Relaxed crystal structures

Zr2CuSi (Pmn21), relaxed in r2SCAN:
{"group": "Pmn2_1", "cell": {"a": 3.729, "b": 7.168, "c": 5.365}, "sites": [["Zr", "2a", 0, 0.0702, 0], ["Zr", "2a", 0, 0.5763, 0.2559], ["Cu", "2a", 0, 0.2123, 0.5053], ["Si", "2a", 0, 0.7112, 0.7494]]}

Zr2CuSi (P21/m), relaxed in r2SCAN:
{"group": "P2_1/m", "cell": {"a": 5.35, "b": 3.775, "c": 7.038, "beta": 90.36}, "sites": [["Zr", "2e", 0.1241, 0.25, 0.1744], ["Zr", "2e", 0.3732, 0.25, 0.6748], ["Cu", "2e", 0.8637, 0.25, 0.5381], ["Si", "2e", 0.6357, 0.25, 0.0414]]}
